Relaxed structures from a DFT study of the reaction BH3(g) → BH2* + H* (dissociative adsorption; BH2 goes to the Si atom and H to the P atom) at the two atoms of one dimer (bare Si and bare P) on clean Si(001)-2×1

They can include metastable forms and reference structures, such as a clean host or a free molecule. Learned potentials proposed many of the starting structures, and made any amorphous part.

A slab (H32PSi111, net moment 1 μB), relaxed in r2SCAN+rVV10 with the first 64 atoms held:
144
Lattice="15.3748 0 0 0 15.3748 0 0 0 22.5" pbc="T T F"
H 1.922 0.789 6
H 5.766 0.789 6
H 9.609 0.789 6
H 13.453 0.789 6
H 1.922 3.055 6
H 5.766 3.055 6
H 9.609 3.055 6
H 13.453 3.055 6
H 1.922 4.633 6
H 5.766 4.633 6
H 9.609 4.633 6
H 13.453 4.633 6
H 1.922 6.899 6
H 5.766 6.899 6
H 9.609 6.899 6
H 13.453 6.899 6
H 1.922 8.476 6
H 5.766 8.476 6
H 9.609 8.476 6
H 13.453 8.476 6
H 1.922 10.742 6
H 5.766 10.742 6
H 9.609 10.742 6
H 13.453 10.742 6
H 1.922 12.32 6
H 5.766 12.32 6
H 9.609 12.32 6
H 13.453 12.32 6
H 1.922 14.586 6
H 5.766 14.586 6
H 9.609 14.586 6
H 13.453 14.586 6
Si 1.922 1.922 6.968
Si 5.766 1.922 6.968
Si 9.609 1.922 6.968
Si 13.453 1.922 6.968
Si 1.922 5.766 6.968
Si 5.766 5.766 6.968
Si 9.609 5.766 6.968
Si 13.453 5.766 6.968
Si 1.922 9.609 6.968
Si 5.766 9.609 6.968
Si 9.609 9.609 6.968
Si 13.453 9.609 6.968
Si 1.922 13.453 6.968
Si 5.766 13.453 6.968
Si 9.609 13.453 6.968
Si 13.453 13.453 6.968
Si 0 1.922 8.327
Si 3.844 1.922 8.327
Si 7.687 1.922 8.327
Si 11.531 1.922 8.327
Si 0 5.766 8.327
Si 3.844 5.766 8.327
Si 7.687 5.766 8.327
Si 11.531 5.766 8.327
Si 0 9.609 8.327
Si 3.844 9.609 8.327
Si 7.687 9.609 8.327
Si 11.531 9.609 8.327
Si 0 13.453 8.327
Si 3.844 13.453 8.327
Si 7.687 13.453 8.327
Si 11.531 13.453 8.327
Si 3.908 0 9.679
Si 7.676 0 9.685
Si 11.594 0 9.685
Si 15.356 0 9.689
Si 3.862 3.845 9.687
Si 7.63 3.843 9.685
Si 11.552 3.842 9.684
Si 15.31 3.845 9.685
Si 3.905 7.687 9.682
Si 7.657 7.687 9.672
Si 11.588 7.687 9.681
Si 15.36 7.687 9.683
Si 3.863 11.53 9.687
Si 7.63 11.532 9.685
Si 11.552 11.532 9.684
Si 15.31 11.53 9.685
Si 1.954 0 10.939
Si 9.642 0 10.948
Si 1.891 3.844 10.941
Si 9.588 3.829 10.944
Si 1.951 7.687 10.942
Si 9.62 7.688 10.92
Si 1.891 11.53 10.941
Si 9.588 11.546 10.944
Si 5.796 0 11.133
Si 5.742 3.847 11.144
Si 5.791 7.688 11.139
Si 13.481 7.688 11.134
Si 5.742 11.528 11.144
Si 13.479 0 11.151
Si 13.422 3.844 11.15
Si 13.422 11.531 11.15
Si 9.573 5.765 12.23
Si 9.573 9.61 12.23
Si 1.925 1.921 12.267
Si 9.617 1.917 12.278
Si 1.92 5.765 12.269
Si 1.919 9.609 12.27
Si 1.925 13.453 12.266
Si 9.616 13.458 12.277
Si 5.767 1.919 12.542
Si 5.768 13.456 12.542
Si 13.452 1.924 12.564
Si 5.77 5.773 12.553
Si 13.455 5.778 12.554
Si 5.771 9.602 12.553
Si 13.455 9.597 12.553
Si 13.452 13.451 12.564
Si 11.379 5.873 13.736
Si 11.378 9.503 13.735
Si 3.744 1.813 13.797
Si 11.422 1.826 13.819
Si 0.114 2.027 13.807
Si 7.791 2.017 13.795
Si 0.109 5.657 13.814
Si 7.815 5.679 13.781
Si 3.74 5.879 13.801
Si 3.74 9.498 13.8
Si 0.109 9.716 13.814
Si 7.814 9.696 13.782
Si 0.114 13.346 13.807
Si 7.791 13.357 13.795
Si 3.744 13.563 13.797
Si 11.422 13.55 13.819
Si 1.008 -0.001 14.537
Si 8.674 -0.001 14.536
Si 2.869 3.845 14.535
Si 10.512 3.852 14.549
Si 0.997 7.687 14.544
Si 2.87 11.532 14.534
Si 10.511 11.524 14.549
Si 8.531 7.687 14.742
P 10.817 7.688 15.048
Si 8.295 3.848 15.221
Si 8.295 11.526 15.223
Si 3.233 0.001 15.263
Si 10.891 0.001 15.265
Si 0.647 3.839 15.265
Si 3.22 7.689 15.267
Si 0.648 11.534 15.264

A slab (H32PSi111, net moment 1 μB), relaxed in r2SCAN+rVV10 with the first 64 atoms held:
144
Lattice="15.3748 0 0 0 15.3748 0 0 0 25" pbc="T T F"
H 1.922 0.789 6
H 5.766 0.789 6
H 9.609 0.789 6
H 13.453 0.789 6
H 1.922 3.055 6
H 5.766 3.055 6
H 9.609 3.055 6
H 13.453 3.055 6
H 1.922 4.633 6
H 5.766 4.633 6
H 9.609 4.633 6
H 13.453 4.633 6
H 1.922 6.899 6
H 5.766 6.899 6
H 9.609 6.899 6
H 13.453 6.899 6
H 1.922 8.476 6
H 5.766 8.476 6
H 9.609 8.476 6
H 13.453 8.476 6
H 1.922 10.742 6
H 5.766 10.742 6
H 9.609 10.742 6
H 13.453 10.742 6
H 1.922 12.32 6
H 5.766 12.32 6
H 9.609 12.32 6
H 13.453 12.32 6
H 1.922 14.586 6
H 5.766 14.586 6
H 9.609 14.586 6
H 13.453 14.586 6
Si 1.922 1.922 6.968
Si 5.766 1.922 6.968
Si 9.609 1.922 6.968
Si 13.453 1.922 6.968
Si 1.922 5.766 6.968
Si 5.766 5.766 6.968
Si 9.609 5.766 6.968
Si 13.453 5.766 6.968
Si 1.922 9.609 6.968
Si 5.766 9.609 6.968
Si 9.609 9.609 6.968
Si 13.453 9.609 6.968
Si 1.922 13.453 6.968
Si 5.766 13.453 6.968
Si 9.609 13.453 6.968
Si 13.453 13.453 6.968
Si 0 1.922 8.327
Si 3.844 1.922 8.327
Si 7.687 1.922 8.327
Si 11.531 1.922 8.327
Si 0 5.766 8.327
Si 3.844 5.766 8.327
Si 7.687 5.766 8.327
Si 11.531 5.766 8.327
Si 0 9.609 8.327
Si 3.844 9.609 8.327
Si 7.687 9.609 8.327
Si 11.531 9.609 8.327
Si 0 13.453 8.327
Si 3.844 13.453 8.327
Si 7.687 13.453 8.327
Si 11.531 13.453 8.327
Si 3.863 0 9.688
Si 7.628 0 9.685
Si 11.548 0 9.686
Si 15.312 0 9.682
Si 3.905 3.843 9.682
Si 7.671 3.841 9.684
Si 11.591 3.844 9.685
Si 15.35 3.846 9.69
Si 3.858 7.687 9.686
Si 7.622 7.687 9.671
Si 11.557 7.687 9.677
Si 15.315 7.687 9.678
Si 3.905 11.532 9.682
Si 7.671 11.534 9.684
Si 11.591 11.531 9.685
Si 15.35 11.529 9.69
Si 1.892 0.001 10.941
Si 9.582 0 10.946
Si 1.95 3.845 10.939
Si 9.635 3.835 10.946
Si 1.89 7.688 10.944
Si 9.58 7.688 10.913
Si 1.95 11.532 10.94
Si 9.635 11.541 10.946
Si 5.743 -0.001 11.147
Si 13.425 0 11.142
Si 5.795 3.838 11.14
Si 5.742 7.687 11.134
Si 13.435 7.687 11.135
Si 5.795 11.536 11.14
Si 13.471 3.853 11.155
Si 13.471 11.521 11.155
Si 9.635 5.774 12.232
Si 9.635 9.601 12.232
Si 1.923 1.924 12.266
Si 9.615 1.917 12.278
Si 1.919 5.765 12.27
Si 1.92 9.612 12.269
Si 1.925 13.453 12.267
Si 9.615 13.458 12.281
Si 5.756 5.767 12.539
Si 5.756 9.607 12.54
Si 5.773 1.921 12.56
Si 13.456 1.922 12.552
Si 13.44 5.784 12.564
Si 13.44 9.59 12.564
Si 5.774 13.452 12.561
Si 13.456 13.452 12.551
Si 0.109 1.815 13.804
Si 7.804 1.801 13.818
Si 3.738 2.029 13.803
Si 11.434 2.04 13.811
Si 3.736 5.654 13.805
Si 7.81 5.79 13.751
Si 11.377 5.788 13.775
Si 0.103 5.874 13.808
Si 0.103 9.497 13.807
Si 7.811 9.585 13.751
Si 11.377 9.585 13.774
Si 3.735 9.719 13.805
Si 3.74 13.343 13.805
Si 11.436 13.335 13.813
Si 0.109 13.558 13.803
Si 7.803 13.572 13.821
Si 0.99 3.844 14.54
Si 8.732 3.81 14.537
Si 2.857 7.686 14.537
Si 0.989 11.527 14.538
Si 8.732 11.565 14.54
Si 2.852 15.373 14.534
Si 10.553 -0.001 14.561
Si 8.645 7.687 14.869
P 10.937 7.687 15.029
Si 10.942 3.912 15.205
Si 10.944 11.461 15.205
Si 8.328 0 15.278
Si 3.216 3.841 15.266
Si 0.638 7.686 15.263
Si 3.215 11.531 15.268
Si 0.63 15.373 15.261

A slab (BH35PSi111, net moment 1 μB), relaxed in r2SCAN+rVV10 with the first 64 atoms held:
148
Lattice="15.3748 0 0 0 15.3748 0 0 0 25" pbc="T T F"
H 1.922 0.789 6
H 5.766 0.789 6
H 9.609 0.789 6
H 13.453 0.789 6
H 1.922 3.055 6
H 5.766 3.055 6
H 9.609 3.055 6
H 13.453 3.055 6
H 1.922 4.633 6
H 5.766 4.633 6
H 9.609 4.633 6
H 13.453 4.633 6
H 1.922 6.899 6
H 5.766 6.899 6
H 9.609 6.899 6
H 13.453 6.899 6
H 1.922 8.476 6
H 5.766 8.476 6
H 9.609 8.476 6
H 13.453 8.476 6
H 1.922 10.742 6
H 5.766 10.742 6
H 9.609 10.742 6
H 13.453 10.742 6
H 1.922 12.32 6
H 5.766 12.32 6
H 9.609 12.32 6
H 13.453 12.32 6
H 1.922 14.586 6
H 5.766 14.586 6
H 9.609 14.586 6
H 13.453 14.586 6
Si 1.922 1.922 6.968
Si 5.766 1.922 6.968
Si 9.609 1.922 6.968
Si 13.453 1.922 6.968
Si 1.922 5.766 6.968
Si 5.766 5.766 6.968
Si 9.609 5.766 6.968
Si 13.453 5.766 6.968
Si 1.922 9.609 6.968
Si 5.766 9.609 6.968
Si 9.609 9.609 6.968
Si 13.453 9.609 6.968
Si 1.922 13.453 6.968
Si 5.766 13.453 6.968
Si 9.609 13.453 6.968
Si 13.453 13.453 6.968
Si 0 1.922 8.327
Si 3.844 1.922 8.327
Si 7.687 1.922 8.327
Si 11.531 1.922 8.327
Si 0 5.766 8.327
Si 3.844 5.766 8.327
Si 7.687 5.766 8.327
Si 11.531 5.766 8.327
Si 0 9.609 8.327
Si 3.844 9.609 8.327
Si 7.687 9.609 8.327
Si 11.531 9.609 8.327
Si 0 13.453 8.327
Si 3.844 13.453 8.327
Si 7.687 13.453 8.327
Si 11.531 13.453 8.327
Si 3.869 0 9.689
Si 7.633 -0.001 9.686
Si 3.906 3.843 9.685
Si 7.663 3.842 9.685
Si 11.577 3.844 9.689
Si 15.348 3.846 9.693
Si 3.862 7.687 9.687
Si 7.622 7.688 9.671
Si 11.558 7.69 9.673
Si 15.32 7.689 9.675
Si 3.904 11.532 9.681
Si 7.672 11.534 9.686
Si 11.59 11.531 9.686
Si 15.349 11.529 9.693
Si 11.553 15.371 9.681
Si 15.318 15.372 9.679
Si 1.896 0 10.939
Si 1.949 3.844 10.942
Si 1.892 7.687 10.942
Si 9.583 7.692 10.906
Si 1.949 11.531 10.941
Si 9.592 15.37 10.943
Si 9.621 3.84 10.954
Si 9.637 11.537 10.951
Si 5.791 3.84 11.149
Si 5.744 7.684 11.138
Si 13.439 7.695 11.125
Si 5.792 11.535 11.138
Si 13.431 15.365 11.132
Si 5.748 0.004 11.151
Si 13.46 3.854 11.152
Si 13.467 11.52 11.159
Si 9.587 5.79 12.228
Si 9.631 9.597 12.234
Si 1.926 1.921 12.267
Si 9.576 1.909 12.263
Si 1.919 5.766 12.271
Si 1.918 9.61 12.269
Si 1.923 13.453 12.267
Si 9.612 13.456 12.287
Si 13.47 1.912 12.535
Si 5.753 9.608 12.537
Si 5.786 1.92 12.57
Si 5.771 5.772 12.554
Si 13.449 5.794 12.551
Si 13.435 9.588 12.57
Si 5.769 13.451 12.556
Si 13.452 13.452 12.557
Si 11.372 5.908 13.732
Si 0.112 1.809 13.803
Si 7.827 1.851 13.82
Si 11.429 1.914 13.76
Si 3.744 2.03 13.803
Si 3.739 5.658 13.803
Si 7.823 5.765 13.775
Si 0.102 5.88 13.808
Si 0.101 9.497 13.806
Si 7.804 9.581 13.75
Si 11.368 9.579 13.782
Si 3.734 9.718 13.804
Si 3.737 13.347 13.804
Si 11.433 13.314 13.829
Si 0.109 13.56 13.804
Si 7.793 13.563 13.822
Si 2.854 0.002 14.538
Si 0.984 3.846 14.534
Si 2.856 7.686 14.539
Si 0.986 11.527 14.538
Si 8.722 11.558 14.545
Si 10.478 15.311 14.576
Si 10.661 3.9 14.752
Si 8.591 7.688 14.9
Si 8.323 3.829 14.993
P 10.902 7.709 15.073
Si 10.935 11.447 15.213
Si 8.267 0.009 15.265
Si 3.208 3.843 15.26
Si 0.635 7.689 15.267
Si 3.212 11.533 15.262
Si 0.629 15.372 15.267
H 10.87 3.888 16.342
B 9.476 3.891 16.673
H 9.477 4.95 17.233
H 9.501 2.87 17.297
